Relaxed structures from a DFT study of O on N's site in a stack of monoclinic HfO2(010) between TiN(001) electrodes with 7.5 more O per nm²

They can include metastable forms and reference structures, such as a clean host or a free molecule. Learned potentials proposed many of the starting structures, and made any amorphous part.

A periodic cell (Hf56N59O129Ti60), relaxed in r2SCAN:
304
Lattice="10.59 0 0 3.6134 10.0883 0 0.1705 -0.6816 30.7804" pbc="T T T"
Ti 1.56 4.267 0.029
Ti 3.864 5.994 0.045
Ti 12.732 8.504 0.044
Ti 3.274 1.745 0.171
N 10.075 4.863 0.222
N 5.936 5.519 0.245
N 8.272 7.251 0.164
N 9.578 0.387 0.343
N 1.204 2.186 0.326
N 7.542 3.121 0.346
N 3.569 3.879 0.309
N 12.413 6.396 0.268
N 10.692 8.911 0.264
N 5.285 1.459 0.357
N 4.242 7.996 0.35
N 6.564 9.717 0.354
Ti 10.002 4.744 2.138
Ti 8.301 7.25 2.117
Ti 7.674 3.044 2.247
Ti 9.437 0.52 2.288
N 7.374 0.938 2.256
Ti 5.321 1.36 2.342
Ti 1.157 2.209 2.322
N 12.075 4.304 2.284
N 7.998 5.169 2.306
Ti 5.958 5.569 2.287
N 3.882 5.973 2.32
Ti 12.383 6.402 2.338
N 12.724 8.496 2.332
Ti 10.634 8.931 2.254
Ti 6.575 9.706 2.334
N 0.907 0.073 2.377
N 3.245 1.774 2.354
N 9.718 2.639 2.4
N 5.612 3.477 2.398
Ti 3.595 3.888 2.37
N 10.331 6.829 2.386
N 6.271 7.637 2.391
Ti 4.226 8.061 2.372
N 8.618 9.326 2.366
Ti 12.052 4.321 4.445
Ti 0.878 0.094 4.491
N 9.417 0.524 4.463
Ti 7.367 0.942 4.473
N 5.311 1.358 4.475
Ti 3.253 1.777 4.465
N 1.186 2.202 4.471
Ti 9.714 2.659 4.47
N 7.678 3.053 4.491
Ti 5.641 3.471 4.498
N 3.553 3.883 4.481
N 10.033 4.731 4.452
Ti 8.013 5.132 4.491
N 5.951 5.554 4.478
Ti 3.878 5.978 4.486
N 12.392 6.411 4.486
Ti 10.323 6.818 4.466
N 8.305 7.236 4.501
Ti 6.283 7.646 4.52
N 4.19 8.08 4.483
Ti 12.691 8.506 4.455
N 10.664 8.915 4.46
Ti 8.635 9.313 4.485
N 6.564 9.759 4.483
N 0.894 0.099 6.595
Ti 9.4 0.503 6.616
Ti 5.301 1.352 6.607
N 3.24 1.79 6.595
Ti 1.174 2.265 6.619
N 9.728 2.641 6.608
N 5.62 3.465 6.623
Ti 3.527 3.897 6.612
N 12.066 4.332 6.568
N 8.01 5.146 6.583
Ti 5.955 5.557 6.628
Ti 12.376 6.415 6.601
Ti 4.158 8.071 6.596
N 12.712 8.512 6.553
N 8.616 9.338 6.561
Ti 6.59 9.759 6.599
N 7.36 0.941 6.665
Ti 7.713 3.038 6.667
N 3.871 5.982 6.654
N 10.344 6.808 6.662
Ti 8.33 7.227 6.728
N 6.258 7.659 6.667
Ti 10.663 8.933 6.687
Ti 10.047 4.73 6.894
N 9.436 0.396 8.604
N 5.241 1.408 8.598
N 1.193 2.177 8.61
N 3.535 3.939 8.625
O 12.405 6.636 8.634
N 10.646 8.911 8.634
N 6.575 9.744 8.63
N 7.672 3.035 8.701
N 5.917 5.551 8.689
N 4.169 8.077 8.651
Ti 0.881 0.118 8.782
N 10.029 4.746 8.794
N 8.29 7.28 8.753
Ti 5.584 3.421 8.899
Ti 3.972 5.932 8.882
Ti 6.23 7.742 8.903
Ti 7.358 0.89 9.054
Ti 3.269 1.741 9.183
Ti 10.211 6.931 9.288
Ti 12.751 8.499 9.294
Ti 9.612 2.556 9.464
Ti 8.496 9.61 9.513
Ti 1.59 3.903 9.589
Ti 7.969 5.012 9.612
O 1.022 0.378 10.536
O 6.373 0.376 10.55
O 8.592 1.287 10.609
O 3.792 0.746 10.739
O 2.761 2.955 10.706
O 5.536 3.306 10.676
O 10.86 3.05 10.819
O 3.918 5.898 10.82
O 11.287 7.824 10.778
O 6.05 7.928 10.82
O 11.968 5.299 10.92
O 9.291 6.172 10.874
O 8.6 3.717 10.977
O 13.599 8.439 11.014
O 6.885 5.513 11.076
O 8.554 8.577 11.127
Hf 10.277 4.712 11.948
Hf 4.815 9.096 11.929
Hf 5.145 4.767 11.998
Hf 12.867 6.784 12.099
Hf 10.253 9.148 12.062
Hf 7.591 7.05 12.2
Hf 3.094 1.835 12.362
Hf 8.361 2.074 12.419
O 1.556 0.711 13.061
O 6.88 0.817 13.091
O 4.492 3.215 13.276
O 11.392 5.843 13.28
O 6.118 5.932 13.331
O 9.796 3.275 13.415
O 3.497 5.636 13.405
O 3.694 8.175 13.428
O 11.688 8.315 13.386
O 6.372 8.391 13.41
O 1.914 3.158 13.499
O 7.132 3.305 13.5
O 8.773 5.708 13.452
O 9.048 8.244 13.513
O 9.471 0.782 13.585
O 4.211 0.741 13.675
Hf 5.764 1.935 14.434
Hf 11.088 1.906 14.405
Hf 10.277 6.94 14.543
Hf 4.951 6.982 14.555
Hf 3.101 4.153 14.866
Hf 8.402 4.203 14.913
Hf 7.632 9.224 14.914
Hf 12.92 9.23 14.858
O 0.418 0.196 15.566
O 5.717 0.222 15.615
O 4.75 5.273 15.659
O 10.044 5.282 15.693
O 4.333 2.798 15.949
O 1.683 2.801 15.99
O 6.982 2.821 15.989
O 9.632 2.802 15.981
O 3.516 7.855 16.033
O 6.177 7.875 15.973
O 11.485 7.879 15.954
O 8.826 7.844 16.06
O 2.133 5.303 16.247
O 3.056 0.229 16.348
O 8.362 0.232 16.32
O 7.426 5.322 16.286
Hf 5.765 4.208 17.048
Hf 11.066 4.183 17.051
Hf 4.946 9.262 17.061
Hf 10.257 9.256 17.06
Hf 3.078 1.941 17.477
Hf 8.378 1.938 17.476
Hf 7.547 6.988 17.511
Hf 12.838 6.97 17.489
O 1.359 0.888 18.167
O 6.669 0.879 18.18
O 5.84 5.915 18.204
O 11.142 5.908 18.197
O 4.505 3.322 18.504
O 9.799 3.321 18.52
O 3.684 8.371 18.547
O 1.862 3.333 18.607
O 7.157 3.335 18.606
O 6.332 8.378 18.601
O 8.984 8.379 18.557
O 11.636 8.364 18.598
O 3.195 5.909 18.928
O 8.49 5.913 18.938
O 4.005 0.884 18.961
O 9.302 0.874 18.956
Hf 5.728 1.943 19.638
Hf 11.017 1.94 19.643
Hf 4.9 6.99 19.644
Hf 10.201 6.986 19.643
Hf 3.131 4.204 20.078
Hf 8.423 4.201 20.08
Hf 12.898 9.247 20.081
Hf 7.606 9.252 20.079
O 0.42 0.216 20.756
O 5.711 0.227 20.765
O 4.836 5.282 20.791
O 10.135 5.276 20.787
O 1.699 2.816 21.123
O 6.991 2.82 21.127
O 6.171 7.858 21.114
O 11.466 7.856 21.121
O 4.348 2.819 21.171
O 9.64 2.809 21.167
O 3.528 7.869 21.218
O 8.824 7.869 21.2
O 2.192 5.276 21.521
O 7.479 5.28 21.522
O 3.059 0.217 21.555
O 8.354 0.218 21.553
Hf 5.783 4.215 22.226
Hf 11.075 4.202 22.218
Hf 4.956 9.249 22.247
Hf 10.248 9.255 22.246
Hf 3.08 1.934 22.657
Hf 8.369 1.931 22.668
Hf 7.559 7.006 22.664
Hf 12.853 6.99 22.675
O 1.352 0.876 23.369
O 6.645 0.875 23.391
O 11.199 5.87 23.442
O 5.9 5.885 23.465
O 4.506 3.341 23.681
O 9.795 3.337 23.666
O 6.352 8.39 23.728
O 8.994 8.39 23.735
O 1.846 3.31 23.76
O 7.133 3.311 23.763
O 3.7 8.389 23.777
O 11.642 8.373 23.755
O 8.589 5.913 24.02
O 4 0.906 24.146
O 9.278 0.882 24.143
O 3.279 5.916 24.055
Hf 10.988 1.951 24.825
Hf 4.931 7.021 24.842
Hf 10.229 6.995 24.815
Hf 5.695 1.961 24.854
Hf 3.069 4.217 25.168
Hf 8.342 4.254 25.167
Hf 7.56 9.288 25.298
Hf 12.873 9.259 25.317
O 10.857 0.323 26.044
O 5.583 0.309 26.107
O 9.548 2.943 26.222
O 6.162 7.989 26.21
O 1.631 2.794 26.335
O 6.903 2.874 26.331
O 4.31 2.998 26.277
O 4.509 5.543 26.289
O 9.833 5.487 26.263
O 8.846 7.933 26.298
O 11.514 7.873 26.253
O 12.478 5.248 26.401
O 7.208 5.34 26.405
O 3.564 7.964 26.454
O 8.17 0.278 26.703
O 2.905 0.369 26.668
Hf 10.27 9.114 27.339
Hf 5.012 9.275 27.351
Hf 10.985 4.16 27.52
Hf 5.709 4.41 27.589
Hf 8.308 2.077 27.678
Hf 2.802 6.468 27.729
Hf 8.293 6.512 27.741
Hf 3.168 2.116 27.793
O 10.023 2.634 28.615
O 11.655 5.704 28.647
O 4.914 2.826 28.721
O 6.591 5.925 28.712
O 9.942 7.494 28.748
O 0.613 0.295 28.934
O 1.922 3.297 28.913
O 7.248 3.414 28.914
O 9.23 5.053 28.857
O 4.032 5.367 28.903
O 7.66 8.138 28.9
O 12.979 7.934 29.045
O 5.237 8.173 29.049
O 6.298 -0.154 29.118
O 3.286 0.76 29.204
O 8.505 0.816 29.254
Ti 10.241 1.389 30.022
Ti 10.568 6.131 30.143
Ti 8.864 8.613 30.213
Ti 6.412 7.061 30.258
Ti 8.178 4.363 30.426
Ti 5.744 2.855 30.475
Ti 4.805 9.274 30.559
Ti 7.441 0.327 30.709
